Relaxed structures from a DFT study of a free-standing (110) film of 8 cation layers cut from polar orthorhombic (Pca21) ZrO2; polar axis c, with 2 × (O replaced by 2 F) on each face per 37 Å² cell

They can include metastable forms, forms that only their symmetry keeps from distorting, and reference structures, such as a clean host or a free molecule. Many lattices were held, and may come from another functional. Learned potentials proposed many of the starting structures, and made any amorphous part.

A film (8 F, 28 O and 16 Zr atoms), relaxed in r2SCAN+rVV10:
52
Lattice="5.0847 0 0 0 7.3097 0 0 0 30.4" pbc="T T F"
F 1.565 3.173 7.023
F 0.748 7.248 7.056
F 3.102 0.82 8.602
F 5.008 5.156 8.565
Zr 1.36 3.568 8.864
Zr 1.291 7.117 8.855
O 2.402 5.408 8.986
O 0.55 1.731 9.364
O 3.077 3.19 9.91
Zr 3.779 5.237 10.477
Zr 3.91 1.467 10.57
O 0.039 6.855 10.577
O 0.419 4.02 10.813
O 2.612 7.165 10.855
O 0.029 1.677 12.238
O 2.987 4.731 12.26
O 2.574 1.938 12.426
Zr 1.311 0.011 12.477
Zr 1.248 3.569 12.609
O 0.475 5.559 13.071
O 3.055 7.045 13.652
Zr 3.808 1.7 14.131
Zr 3.806 5.253 14.24
O 5.076 3.388 14.308
O 0.533 0.599 14.454
O 2.537 3.576 14.504
O 3.075 1.192 15.946
O 5.078 5.526 15.896
O 2.533 5.714 16.091
Zr 1.263 3.848 16.159
Zr 1.265 0.091 16.269
O 0.511 2.057 16.746
O 3.019 3.543 17.326
Zr 3.79 5.533 17.791
Zr 3.852 1.779 17.922
O 0.031 7.165 17.973
O 0.447 4.373 18.14
O 2.571 0.114 18.163
O 0.067 1.939 19.545
O 2.964 5.079 19.587
Zr 1.367 0.327 19.83
O 2.58 2.247 19.823
Zr 1.236 3.867 19.923
O 0.535 5.913 20.488
O 3.092 0.061 21.035
O 4.943 3.694 21.414
Zr 3.832 1.986 21.545
Zr 3.902 5.535 21.536
F 0.557 0.972 21.798
F 2.465 3.949 21.836
F 3.289 1.856 23.345
F 4.109 5.93 23.377
